Relaxed surfaces of Ta28O33 (P4/mmm)

Miller indices refer to the conventional cell with roughly a = 8.3 Å, c = 12.3 Å. A slab's termination, or an adsorbate's site, needn't be the most stable one. Unless it was free, the lattice is the bulk crystal's, which may come from another functional.

A (001) slab (66 O and 56 Ta atoms), relaxed in r2SCAN:
122
Lattice="8.2945 0 0 0 16.5889 0 0 0 27.0814" pbc="T T F"
O 0 0 7.213
Ta 0 0 8.943
O 4.147 2.065 9.313
O 2.068 4.133 9.318
O 6.226 4.133 9.318
O 0 6.212 9.305
O 4.147 6.215 9.319
O 2.076 8.294 9.296
O 6.218 8.294 9.296
O 0 10.376 9.305
O 4.147 10.374 9.319
O 2.068 12.456 9.318
O 6.226 12.456 9.318
O 4.147 14.524 9.313
O 2.037 0 9.383
Ta 4.147 0 9.444
O 6.257 0 9.383
O 0 2.026 9.384
Ta 0 4.131 9.445
Ta 4.147 4.138 9.444
Ta 0 8.294 9.43
Ta 4.147 8.294 9.441
Ta 0 12.458 9.445
Ta 4.147 12.451 9.444
O 0 14.563 9.384
Ta 2.071 8.294 11.348
Ta 6.223 8.294 11.348
Ta 2.111 0 11.436
Ta 6.184 0 11.436
Ta 0 2.094 11.432
Ta 4.147 2.058 11.37
Ta 2.07 4.145 11.372
Ta 6.224 4.145 11.372
Ta 0 6.213 11.356
Ta 4.147 6.218 11.369
Ta 0 10.376 11.356
Ta 4.147 10.371 11.369
Ta 2.07 12.444 11.372
Ta 6.224 12.444 11.372
Ta 0 14.495 11.432
Ta 4.147 14.531 11.37
O 2.072 2.071 11.498
O 6.222 2.071 11.498
O 2.073 6.221 11.499
O 6.221 6.221 11.499
O 2.073 10.368 11.499
O 6.221 10.368 11.499
O 2.072 14.518 11.498
O 6.222 14.518 11.498
Ta 0 0 13.523
Ta 4.147 0 13.526
O 4.147 2.073 13.544
Ta 0 4.147 13.541
O 2.075 4.147 13.541
Ta 4.147 4.147 13.541
O 6.219 4.147 13.541
O 0 6.222 13.51
O 4.147 6.222 13.537
O 2.072 8.294 13.504
O 6.223 8.294 13.504
O 0 10.367 13.51
O 4.147 10.367 13.537
Ta 0 12.442 13.541
O 2.075 12.442 13.541
Ta 4.147 12.442 13.541
O 6.219 12.442 13.541
O 4.147 14.516 13.544
O 2.072 0 13.578
O 6.223 0 13.578
O 0 2.073 13.571
Ta 0 8.294 13.559
Ta 4.147 8.294 13.556
O 0 14.516 13.571
O 2.073 2.074 15.582
O 6.221 2.074 15.582
Ta 0 6.2 15.65
O 2.072 6.223 15.584
O 6.222 6.223 15.584
Ta 2.111 8.294 15.645
Ta 6.184 8.294 15.645
Ta 0 10.389 15.65
O 2.072 10.366 15.584
O 6.222 10.366 15.584
O 2.073 14.515 15.582
O 6.221 14.515 15.582
Ta 2.071 0 15.734
Ta 6.223 0 15.734
Ta 0 2.082 15.725
Ta 4.147 2.077 15.712
Ta 2.07 4.149 15.709
Ta 6.224 4.149 15.709
Ta 4.147 6.237 15.712
Ta 4.147 10.352 15.712
Ta 2.07 12.44 15.709
Ta 6.224 12.44 15.709
Ta 0 14.507 15.725
Ta 4.147 14.512 15.712
Ta 4.147 0 17.641
Ta 0 4.163 17.637
Ta 4.147 4.156 17.637
Ta 4.147 8.294 17.637
Ta 0 12.426 17.637
Ta 4.147 12.433 17.637
Ta 0 0 17.651
O 0 6.268 17.697
O 2.037 8.294 17.698
O 6.257 8.294 17.698
O 0 10.321 17.697
O 2.076 0 17.786
O 6.218 0 17.786
O 0 2.082 17.776
O 4.147 2.079 17.763
O 2.068 4.161 17.763
O 6.226 4.161 17.763
O 4.147 6.23 17.769
O 4.147 10.359 17.769
O 2.068 12.427 17.763
O 6.226 12.427 17.763
O 0 14.507 17.776
O 4.147 14.51 17.763
Ta 0 8.294 18.139
O 0 8.294 19.868

A (100) slab (66 O and 56 Ta atoms), relaxed in r2SCAN with the first 61 atoms held:
122
Lattice="8.2945 0 0 0 12.1814 0 0 0 29.4178" pbc="T T F"
Ta 0 0 11.597
O 2.075 0 11.597
Ta 4.147 0 11.597
O 6.22 0 11.597
Ta 2.078 2.17 11.597
Ta 6.216 2.17 11.597
Ta 0 4.142 11.597
O 2.071 4.221 11.597
Ta 4.147 4.191 11.597
O 6.223 4.221 11.597
Ta 0 8.039 11.597
O 2.071 7.961 11.597
Ta 4.147 7.99 11.597
O 6.223 7.961 11.597
Ta 2.078 10.012 11.597
Ta 6.216 10.012 11.597
O 0 0 13.672
O 4.147 0 13.67
O 2.076 2.032 13.669
O 6.219 2.032 13.669
Ta 0 2.144 13.655
Ta 4.147 2.17 13.666
O 0 4.183 13.661
O 4.147 4.221 13.673
O 0 7.999 13.661
O 4.147 7.961 13.673
Ta 0 10.037 13.655
Ta 4.147 10.012 13.666
O 2.076 10.149 13.669
O 6.219 10.149 13.669
Ta 0 0 15.744
O 2.073 0 15.744
Ta 4.147 0 15.744
O 6.222 0 15.744
Ta 2.09 2.144 15.744
Ta 6.205 2.144 15.744
Ta 4.147 4.142 15.744
Ta 0 4.212 15.744
O 2.084 4.183 15.744
O 6.211 4.183 15.744
O 0 6.091 15.744
Ta 0 7.97 15.744
O 2.084 7.999 15.744
Ta 4.147 8.039 15.744
O 6.211 7.999 15.744
Ta 2.09 10.037 15.744
Ta 6.205 10.037 15.744
O 0 0 17.817
O 4.147 0 17.819
O 2.076 2.032 17.82
O 6.219 2.032 17.82
Ta 0 2.144 17.834
Ta 4.147 2.17 17.823
O 0 4.183 17.828
O 4.147 4.221 17.816
O 0 7.999 17.828
O 4.147 7.961 17.816
Ta 0 10.037 17.834
Ta 4.147 10.012 17.823
O 2.076 10.149 17.82
O 6.219 10.149 17.82
O 2.071 0 7.076
O 6.224 0 7.076
O 0 6.091 7.143
O 2.1 4.131 7.175
O 6.195 4.131 7.175
O 2.1 8.051 7.175
O 6.195 8.051 7.175
Ta 0 0 7.457
Ta 4.147 0 7.45
Ta 2.082 2.106 7.474
Ta 6.212 2.106 7.474
Ta 2.082 10.076 7.474
Ta 6.212 10.076 7.474
Ta 0 4.189 7.555
Ta 4.147 4.163 7.62
Ta 0 7.992 7.555
Ta 4.147 8.019 7.62
O 0 0 9.484
O 4.147 0 9.48
O 2.074 2.002 9.497
O 6.22 2.002 9.497
Ta 0 2.123 9.46
Ta 4.147 2.136 9.454
O 0 4.238 9.479
O 4.147 4.286 9.524
O 0 7.943 9.479
O 4.147 7.895 9.524
Ta 4.147 10.045 9.454
Ta 0 10.059 9.46
O 2.074 10.18 9.497
O 6.22 10.18 9.497
O 2.075 0 19.838
O 6.22 0 19.838
Ta 0 0 19.945
Ta 4.147 0 19.948
Ta 0 4.144 19.936
O 2.074 4.194 19.859
Ta 4.147 4.157 19.949
O 6.22 4.194 19.859
Ta 0 8.037 19.936
O 2.074 7.987 19.859
Ta 4.147 8.025 19.949
O 6.22 7.987 19.859
Ta 2.074 2.143 19.957
Ta 6.221 2.143 19.957
Ta 2.074 10.038 19.957
Ta 6.221 10.038 19.957
Ta 0 2.096 21.884
Ta 4.147 2.087 21.882
O 0 4.04 21.856
O 4.147 4.042 21.858
O 0 8.141 21.856
O 4.147 8.139 21.858
Ta 0 10.085 21.884
Ta 4.147 10.095 21.882
O 0 0 21.993
O 4.147 0 22.004
O 2.073 2.034 21.995
O 6.221 2.034 21.995
O 2.073 10.148 21.995
O 6.221 10.148 21.995

A (001) slab (33 O and 28 Ta atoms), relaxed in r2SCAN with the first 24 atoms held:
61
Lattice="8.2945 0 0 0 8.2945 0 0 0 25.2116" pbc="T T F"
Ta 2.09 0 11.397
Ta 6.205 0 11.397
Ta 0 2.09 11.397
Ta 4.147 2.078 11.371
Ta 2.078 4.147 11.371
Ta 6.216 4.147 11.371
Ta 0 6.205 11.397
Ta 4.147 6.216 11.371
O 2.076 2.076 11.509
O 6.219 2.076 11.509
O 2.076 6.219 11.509
O 6.219 6.219 11.509
Ta 0 0 13.541
O 2.073 0 13.541
Ta 4.147 0 13.541
O 6.222 0 13.541
O 0 2.073 13.541
O 4.147 2.075 13.541
Ta 0 4.147 13.541
O 2.075 4.147 13.541
Ta 4.147 4.147 13.541
O 6.22 4.147 13.541
O 0 6.222 13.541
O 4.147 6.22 13.541
O 0 0 7.191
Ta 0 0 8.918
O 4.147 2.065 9.315
O 2.065 4.147 9.315
O 6.229 4.147 9.315
O 4.147 6.229 9.315
O 2.039 0 9.356
Ta 4.147 0 9.436
O 6.256 0 9.356
O 0 2.039 9.356
Ta 0 4.147 9.436
Ta 4.147 4.147 9.432
O 0 6.256 9.356
O 2.073 2.073 15.573
O 6.221 2.073 15.573
O 2.073 6.221 15.573
O 6.221 6.221 15.573
Ta 2.067 0 15.707
Ta 6.228 0 15.707
Ta 0 2.067 15.707
Ta 4.147 2.074 15.7
Ta 2.074 4.147 15.7
Ta 6.22 4.147 15.7
Ta 0 6.228 15.707
Ta 4.147 6.22 15.7
Ta 0 0 17.633
Ta 4.147 0 17.627
Ta 0 4.147 17.627
Ta 4.147 4.147 17.626
O 2.077 0 17.763
O 6.218 0 17.763
O 0 2.077 17.763
O 4.147 2.076 17.755
O 2.076 4.147 17.755
O 6.218 4.147 17.755
O 0 6.218 17.763
O 4.147 6.218 17.755

A (100) slab (66 O and 56 Ta atoms), relaxed in r2SCAN with the first 61 atoms held:
122
Lattice="8.2945 0 0 0 12.1814 0 0 0 29.4316" pbc="T T F"
Ta 0 0 11.597
O 2.073 0 11.597
Ta 4.147 0 11.597
O 6.222 0 11.597
Ta 2.09 2.144 11.597
Ta 6.205 2.144 11.597
Ta 4.147 4.142 11.597
Ta 0 4.212 11.597
O 2.084 4.183 11.597
O 6.211 4.183 11.597
O 0 6.091 11.597
Ta 0 7.97 11.597
O 2.084 7.999 11.597
Ta 4.147 8.039 11.597
O 6.211 7.999 11.597
Ta 2.09 10.037 11.597
Ta 6.205 10.037 11.597
O 0 0 13.67
O 4.147 0 13.672
O 2.076 2.032 13.673
O 6.219 2.032 13.673
Ta 0 2.144 13.687
Ta 4.147 2.17 13.676
O 0 4.183 13.681
O 4.147 4.221 13.668
O 0 7.999 13.681
O 4.147 7.961 13.668
Ta 0 10.037 13.687
Ta 4.147 10.012 13.676
O 2.076 10.149 13.673
O 6.219 10.149 13.673
Ta 0 0 15.744
O 2.075 0 15.744
Ta 4.147 0 15.744
O 6.22 0 15.744
Ta 2.078 2.17 15.744
Ta 6.216 2.17 15.744
Ta 0 4.142 15.744
O 2.071 4.221 15.744
Ta 4.147 4.191 15.744
O 6.223 4.221 15.744
Ta 0 8.039 15.744
O 2.071 7.961 15.744
Ta 4.147 7.99 15.744
O 6.223 7.961 15.744
Ta 2.078 10.012 15.744
Ta 6.216 10.012 15.744
O 0 0 17.819
O 4.147 0 17.817
O 2.076 2.032 17.816
O 6.219 2.032 17.816
Ta 0 2.144 17.802
Ta 4.147 2.17 17.813
O 0 4.183 17.808
O 4.147 4.221 17.821
O 0 7.999 17.808
O 4.147 7.961 17.821
Ta 0 10.037 17.802
Ta 4.147 10.012 17.813
O 2.076 10.149 17.816
O 6.219 10.149 17.816
O 2.074 0 7.084
O 6.22 0 7.084
O 2.076 4.155 7.167
O 6.218 4.155 7.167
O 2.076 8.027 7.167
O 6.218 8.027 7.167
Ta 0 0 7.442
Ta 4.147 0 7.442
Ta 2.08 2.115 7.467
Ta 6.214 2.115 7.467
Ta 2.08 10.066 7.467
Ta 6.214 10.066 7.467
Ta 0 4.156 7.585
Ta 4.147 4.175 7.601
Ta 0 8.025 7.585
Ta 4.147 8.006 7.601
Ta 0 2.114 9.429
Ta 4.147 2.135 9.442
Ta 4.147 10.046 9.442
Ta 0 10.067 9.429
O 0 0 9.475
O 4.147 0 9.472
O 2.074 1.999 9.492
O 6.221 1.999 9.492
O 0 4.225 9.492
O 4.147 4.265 9.513
O 4.147 7.916 9.513
O 0 7.956 9.492
O 2.074 10.182 9.492
O 6.221 10.182 9.492
O 2.069 0 19.827
O 6.225 0 19.827
O 0 6.091 19.768
Ta 0 0 19.938
Ta 4.147 0 19.937
O 2.076 4.149 19.856
Ta 4.147 4.11 19.933
O 6.219 4.149 19.856
Ta 0 4.242 19.889
Ta 0 7.939 19.889
O 2.076 8.033 19.856
O 6.219 8.033 19.856
Ta 4.147 8.071 19.933
Ta 2.121 2.109 19.958
Ta 6.174 2.109 19.958
Ta 2.121 10.072 19.958
Ta 6.174 10.072 19.958
O 0 3.916 21.769
O 0 8.266 21.769
Ta 0 1.995 21.902
Ta 4.147 2.092 21.9
O 4.147 4.031 21.868
O 4.147 8.15 21.868
Ta 4.147 10.09 21.9
Ta 0 10.187 21.902
O 4.147 0 22.002
O 2.074 2.009 21.998
O 6.221 2.009 21.998
O 2.074 10.173 21.998
O 6.221 10.173 21.998
O 0 0 22.084

A (210) slab (99 O and 84 Ta atoms), relaxed in r2SCAN with the first 61 atoms held:
183
Lattice="12.1814 0 0 0 18.547 0 0 0 25.1077" pbc="T T F"
Ta 2.144 1.84 11.169
O 4.183 1.846 11.167
O 7.999 1.846 11.167
Ta 10.037 1.84 11.169
O 0 1.856 11.161
O 2.032 6.494 11.163
O 10.149 6.494 11.163
O 0 11.127 11.162
Ta 2.17 11.124 11.164
O 4.221 11.13 11.161
O 7.961 11.13 11.161
Ta 10.012 11.124 11.164
O 2.032 15.766 11.159
O 10.149 15.766 11.159
Ta 0 0 12.089
Ta 4.142 0 12.089
Ta 8.039 0 12.089
O 0 4.636 12.088
Ta 2.144 4.644 12.104
O 4.183 4.641 12.098
O 7.999 4.641 12.098
Ta 10.037 4.644 12.104
Ta 0 9.273 12.089
Ta 4.191 9.273 12.089
Ta 7.99 9.273 12.089
O 0 13.911 12.09
Ta 2.144 13.903 12.075
O 4.183 13.906 12.08
O 7.999 13.906 12.08
Ta 10.037 13.903 12.075
O 2.032 2.781 13.019
O 10.149 2.781 13.019
O 0 7.42 13.016
Ta 2.17 7.423 13.015
O 4.221 7.417 13.018
O 7.961 7.417 13.018
Ta 10.012 7.423 13.015
O 2.032 12.053 13.016
O 10.149 12.053 13.016
O 0 16.691 13.017
Ta 2.144 16.707 13.009
O 4.183 16.701 13.012
O 7.999 16.701 13.012
Ta 10.037 16.707 13.009
O 0 0.928 13.945
Ta 2.17 0.929 13.948
O 4.221 0.926 13.942
O 7.961 0.926 13.942
Ta 10.012 0.929 13.948
Ta 0 5.564 13.944
Ta 4.142 5.564 13.944
Ta 8.039 5.564 13.944
O 0 10.2 13.943
Ta 2.17 10.199 13.94
O 4.221 10.202 13.946
O 7.961 10.202 13.946
Ta 10.012 10.199 13.94
Ta 0 14.838 13.944
Ta 4.212 14.838 13.944
O 6.091 14.838 13.944
Ta 7.97 14.838 13.944
O 3.682 8.323 7.024
O 8.499 8.323 7.024
O 3.7 17.582 7.041
O 8.482 17.582 7.041
O 0 8.995 7.127
O 0 18.262 7.115
O 2.01 4.565 7.508
O 10.171 4.565 7.508
O 2.033 13.841 7.517
O 10.149 13.841 7.517
Ta 2.011 9.11 7.562
Ta 10.17 9.11 7.562
Ta 2.012 18.36 7.558
Ta 10.169 18.36 7.558
Ta 2.03 2.789 8.216
Ta 10.151 2.789 8.216
Ta 2.093 12.08 8.265
Ta 10.089 12.08 8.265
O 0 2.692 8.358
O 0 11.991 8.381
Ta 0 7.453 8.518
O 4.001 12.043 8.526
O 8.181 12.043 8.526
Ta 0 16.729 8.513
O 3.911 2.777 8.557
O 8.27 2.777 8.557
Ta 4.258 7.37 8.61
Ta 7.924 7.37 8.61
Ta 4.289 16.635 8.623
Ta 7.893 16.635 8.623
O 0 5.538 9.22
Ta 2.121 5.547 9.184
O 4.233 5.514 9.211
O 7.949 5.514 9.211
Ta 10.06 5.547 9.184
O 0 14.813 9.222
Ta 2.147 14.794 9.201
O 4.277 14.785 9.245
O 7.904 14.785 9.245
Ta 10.034 14.794 9.201
O 2.004 0.897 9.267
O 10.178 0.897 9.267
O 2.008 10.175 9.278
O 10.173 10.175 9.278
Ta 0 3.685 10.202
Ta 4.225 3.677 10.238
Ta 7.957 3.677 10.238
Ta 2.17 8.329 10.209
Ta 10.011 8.329 10.209
Ta 0 12.947 10.204
Ta 4.18 12.944 10.239
Ta 8.001 12.944 10.239
Ta 2.167 17.602 10.209
Ta 10.014 17.602 10.209
O 0 8.313 10.284
O 4.305 8.337 10.275
O 7.877 8.337 10.275
O 0 17.584 10.28
O 4.299 17.611 10.279
O 7.883 17.611 10.279
O 6.091 3.739 10.352
O 0 3.691 14.844
O 0 12.963 14.833
Ta 2.131 3.709 14.916
O 4.216 3.738 14.861
O 7.966 3.738 14.861
Ta 10.05 3.709 14.916
O 2.064 8.332 14.866
O 10.117 8.332 14.866
Ta 2.115 12.967 14.925
O 4.175 12.986 14.861
O 8.007 12.986 14.861
Ta 10.066 12.967 14.925
O 2.066 17.605 14.878
O 10.116 17.605 14.878
Ta 4.141 1.97 15.834
Ta 8.04 1.97 15.834
Ta 2.107 6.445 15.846
O 4.275 6.445 15.769
O 7.907 6.445 15.769
Ta 10.074 6.445 15.846
Ta 4.121 11.224 15.833
Ta 8.06 11.224 15.833
O 4.256 15.683 15.789
O 7.925 15.683 15.789
Ta 0 1.876 15.875
O 0 6.503 15.893
Ta 0 11.15 15.859
Ta 2.106 15.713 15.853
Ta 10.075 15.713 15.853
O 0 15.777 15.885
O 0 9.187 16.412
O 0 18.48 16.471
Ta 2.104 9.256 16.688
Ta 10.077 9.256 16.688
O 4.248 9.364 16.741
O 7.934 9.364 16.741
Ta 2.161 18.537 16.695
Ta 10.02 18.537 16.695
O 4.302 0.142 16.768
O 7.88 0.142 16.768
O 2.027 4.676 16.761
O 10.154 4.676 16.761
O 2.034 13.94 16.766
O 10.147 13.94 16.766
Ta 4.625 7.592 17.224
Ta 7.556 7.592 17.224
Ta 4.715 16.893 17.173
Ta 7.467 16.893 17.173
Ta 2.079 2.809 17.553
O 4.003 2.773 17.624
O 8.178 2.773 17.624
Ta 10.102 2.809 17.553
Ta 0 7.661 17.613
O 3.991 12.013 17.631
O 8.19 12.013 17.631
Ta 2.067 12.073 17.567
Ta 10.115 12.073 17.567
Ta 0 16.928 17.583
O 0 2.863 17.735
O 0 12.142 17.74
O 6.091 7.187 18.412

A (311) slab (165 O and 140 Ta atoms), relaxed in r2SCAN with the first 111 atoms held:
305
Lattice="14.7372 0 0 -0.7322 22.1775 0 0 0 27.7222" pbc="T T F"
Ta 4.128 4.372 11.749
O 11.28 4.506 11.689
Ta 7.617 9.944 11.743
O 0.038 10.047 11.701
O 3.514 15.618 11.688
O 7.013 21.161 11.691
Ta 11.109 15.482 11.763
Ta -0.109 21.003 11.755
Ta 4.668 9.461 11.938
Ta 11.671 20.549 11.938
Ta 12.965 3.44 12.112
Ta 1.72 8.978 12.132
Ta 5.209 14.55 12.126
Ta 8.713 20.096 12.121
O 5.823 3.304 12.187
O 9.299 8.875 12.174
O 12.794 14.415 12.187
O 1.591 19.938 12.184
Ta 13.648 8.443 12.348
Ta 5.913 19.532 12.348
O 2.848 2.856 12.363
O 9.848 13.943 12.368
O 0 2.327 12.58
O 3.502 7.872 12.578
O 7.002 13.416 12.58
O 10.504 18.961 12.578
O 11.889 1.796 12.791
Ta 8.15 7.262 12.824
O 4.157 12.889 12.793
Ta 0.398 18.362 12.82
Ta 1.772 1.201 13.015
O 8.914 1.352 12.975
Ta 5.264 6.739 13.035
O 12.453 6.883 12.977
Ta 8.796 12.285 13.04
O 1.211 12.423 12.99
Ta 12.3 17.831 13.034
O 4.682 17.986 12.972
Ta 2.334 6.281 13.22
O 9.703 6.281 13.22
Ta 9.337 17.37 13.22
O 3.457 0.139 13.45
Ta 10.61 0.278 13.4
Ta 14.141 5.823 13.404
Ta 2.896 11.361 13.425
Ta 6.373 16.909 13.406
O 6.953 5.68 13.462
O 10.491 11.211 13.465
O 13.991 16.755 13.468
Ta 11.256 5.301 13.615
O 7.516 10.767 13.649
Ta 3.538 16.379 13.62
O -0.221 21.852 13.646
O 1.166 4.691 13.861
O 4.668 10.236 13.86
O 8.169 15.78 13.861
O 11.671 21.324 13.86
Ta 5.758 4.119 14.092
O 1.82 9.707 14.076
Ta 12.76 15.208 14.092
O 8.825 20.797 14.072
Ta 2.948 3.585 14.307
O 10.107 3.688 14.266
Ta 6.44 9.123 14.327
O 13.583 9.259 14.252
Ta 9.96 14.644 14.319
O 2.345 14.803 14.255
Ta 13.464 20.191 14.313
O 5.879 20.325 14.253
Ta 0 3.102 14.502
Ta 7.002 14.191 14.502
O 4.63 2.516 14.738
Ta 11.789 2.619 14.697
Ta 0.541 8.191 14.691
O 11.66 13.579 14.748
Ta 4.045 13.737 14.685
Ta 7.564 19.259 14.676
O 8.126 8.057 14.751
O 0.422 19.123 14.752
Ta 8.979 2.085 14.912
O 5.18 7.585 14.932
Ta 1.245 13.174 14.912
O 12.185 18.675 14.927
O 13.571 1.513 15.143
O 2.334 7.057 15.144
O 5.836 12.602 15.143
O 9.337 18.146 15.144
Ta 3.481 0.904 15.388
O 14.226 6.53 15.357
Ta 10.467 12.003 15.384
O 6.489 17.615 15.355
O 7.784 0.524 15.541
O 0.014 11.627 15.536
O 3.514 17.171 15.539
Ta 0.596 0.381 15.599
Ta 4.128 5.926 15.604
O 11.28 6.065 15.554
Ta 7.631 11.472 15.598
Ta 11.109 17.02 15.579
Ta 4.668 11.012 15.784
O 4.302 22.1 15.784
Ta 11.671 22.1 15.784
O 5.823 4.853 16.029
Ta 12.965 5.003 15.989
O 9.323 10.396 16.032
Ta 1.705 10.551 15.97
O 12.794 15.958 16.014
Ta 5.209 16.097 15.964
O 1.552 21.499 16.026
Ta 8.741 21.642 15.969
Ta 5.855 21.12 16.179
O 6.143 8.477 6.993
O 13.039 19.626 7.006
O 4.349 18.985 7.25
O -0.03 7.466 7.478
O 6.982 18.682 7.565
O 14.141 3.321 7.714
O 6.408 14.441 7.707
Ta 4.254 2.58 8.033
O 11.328 2.843 7.983
Ta 7.745 8.113 8.022
Ta 11.086 13.731 7.977
O 3.593 13.946 7.98
Ta -0.118 19.221 8.041
Ta 4.744 7.79 8.113
Ta 11.653 18.919 8.128
Ta 2.867 19.479 8.228
Ta 12.957 1.879 8.327
Ta 1.676 7.212 8.339
Ta 10.594 8.408 8.276
Ta 5.229 12.991 8.331
O 12.762 13.035 8.293
O 1.658 18.006 8.316
O 2.861 1.23 8.439
O 5.873 1.776 8.404
O 9.813 12.31 8.418
Ta 8.641 18.312 8.357
O 9.539 6.87 8.454
O 0.016 0.714 8.735
Ta 13.347 6.935 8.733
O 7.02 11.805 8.723
Ta 5.458 18.098 8.699
O 3.529 6.314 8.817
O 11.878 0.198 8.922
O 4.173 11.293 8.917
O 10.486 17.432 8.88
O 12.353 5.301 9.065
Ta 8.7 10.78 9.138
Ta 12.235 16.34 9.138
O 4.614 16.417 9.078
Ta 0.996 21.893 9.148
Ta 5.228 5.14 9.162
Ta 8.151 5.628 9.277
O 1.398 10.812 9.332
Ta 0.375 16.761 9.282
O 8.306 21.962 9.266
Ta 14.137 4.178 9.417
Ta 2.415 4.699 9.379
Ta 6.406 15.297 9.405
Ta 9.445 15.768 9.374
Ta 2.985 9.804 9.49
O 13.929 15.209 9.489
Ta 9.88 20.955 9.512
O 6.985 4.071 9.573
O 2.799 20.76 9.649
O 10.559 9.665 9.67
Ta 11.28 3.641 9.763
O 7.555 9.151 9.768
Ta 3.555 14.721 9.767
O -0.172 20.262 9.769
O 1.19 3.149 9.981
O 4.698 8.621 9.988
O 8.164 14.263 10.004
O 11.675 19.74 9.988
O 1.822 8.136 10.176
Ta 12.716 13.645 10.232
O 8.78 19.248 10.182
Ta 5.795 2.508 10.284
Ta 2.966 1.99 10.416
Ta 6.431 7.544 10.408
O 13.524 7.764 10.446
Ta 9.913 13.087 10.4
Ta 13.428 18.653 10.437
O 5.818 18.832 10.426
O 10.1 2.137 10.46
O 2.397 13.193 10.469
Ta -0.017 1.549 10.612
Ta 6.98 12.64 10.614
O -0.417 12.658 10.667
Ta 11.836 1.046 10.833
Ta 0.585 6.603 10.848
Ta 4.15 12.144 10.831
O 11.601 12.037 10.91
Ta 7.583 17.681 10.866
O 4.653 0.921 10.958
O 8.119 6.407 10.996
Ta 1.102 11.72 11.041
O 0.453 17.495 11.016
Ta 8.936 0.575 11.073
O 5.195 6.013 11.073
O 12.194 17.114 11.077
O 2.323 5.487 11.275
O 5.861 11.025 11.315
O 9.317 16.584 11.289
O 12.86 22.114 11.312
O 14.216 4.986 11.485
O 6.465 16.079 11.481
Ta 10.404 10.504 11.564
Ta 2.678 21.577 11.558
O 2.851 4.401 16.233
Ta 13.633 9.999 16.161
O 9.866 15.488 16.242
O 3.487 9.424 16.398
O 10.478 20.52 16.396
O -0.014 3.884 16.455
O 6.998 14.969 16.457
O 11.886 3.356 16.632
O 4.171 14.425 16.626
O 8.93 2.984 16.676
Ta 8.118 8.817 16.656
O 1.247 13.997 16.744
Ta 0.352 19.935 16.653
O 12.38 8.479 16.81
O 4.668 19.525 16.82
Ta 1.71 2.831 16.91
Ta 5.247 8.337 16.895
Ta 8.736 13.896 16.89
Ta 12.243 19.477 16.869
Ta 2.338 7.827 17.117
Ta 9.321 18.923 17.114
Ta 10.633 1.806 17.238
Ta 2.941 12.847 17.25
O 13.945 18.347 17.249
O 3.503 1.678 17.28
O 6.976 7.237 17.264
Ta 14.075 7.423 17.28
O 10.564 12.727 17.276
Ta 6.361 18.504 17.289
O 0.502 1.24 17.534
Ta 11.258 6.824 17.472
O 7.521 12.314 17.532
Ta 3.558 17.87 17.49
O 12.383 0.712 17.734
O 4.693 11.763 17.74
O 1.112 6.249 17.756
O 8.121 17.346 17.751
O 9.567 0.188 17.946
O 1.88 11.2 17.927
Ta 5.803 5.724 17.969
O 13.668 11.008 17.993
Ta 12.914 16.763 17.992
O 5.956 22.128 18.027
O 10.051 5.232 18.183
Ta 6.503 10.574 18.246
O 2.397 16.271 18.158
Ta 13.494 21.678 18.229
Ta 2.91 5.21 18.282
Ta 9.87 16.253 18.302
Ta 8.802 3.595 18.5
Ta 11.716 4.13 18.496
Ta -0.098 4.705 18.495
O 8.068 9.564 18.498
Ta 4.045 15.194 18.485
O -0.324 15.776 18.497
Ta 6.942 15.783 18.499
O 0.317 20.664 18.504
Ta 0.584 9.698 18.564
Ta 1.183 14.577 18.616
O 11.691 15.205 18.643
Ta 7.564 20.854 18.558
O 4.705 4.095 18.662
O 5.192 9.175 18.812
O 12.151 20.301 18.8
Ta 3.672 2.493 18.993
O 2.293 8.652 18.994
Ta 10.703 13.564 18.98
O 9.265 19.807 19.021
Ta 6.741 1.517 19.15
O 13.487 3.127 19.237
O 14.127 8.258 19.232
Ta 13.848 12.442 19.248
O 6.403 19.381 19.233
O 11.23 7.559 19.314
O 5.809 14.206 19.274
O 3.519 18.625 19.33
Ta 0.615 2.09 19.369
Ta 4.08 7.506 19.389
Ta 7.661 13.163 19.361
Ta 10.939 18.724 19.369
Ta 12.296 1.551 19.509
Ta 4.576 12.636 19.504
O 12.569 17.688 19.606
Ta 9.401 1.29 19.663
O 5.721 6.529 19.725
Ta 1.732 12.149 19.7
Ta 12.913 6.84 19.787
Ta 5.219 17.942 19.787
O 2.929 6.046 19.997
O 9.922 17.16 19.972
O 2.316 1.915 20.249
O 7.953 2.668 20.204
O 14.301 5.541 20.196
O 9.365 12.967 20.238
O 6.587 16.629 20.199
O 0.379 13.57 20.294
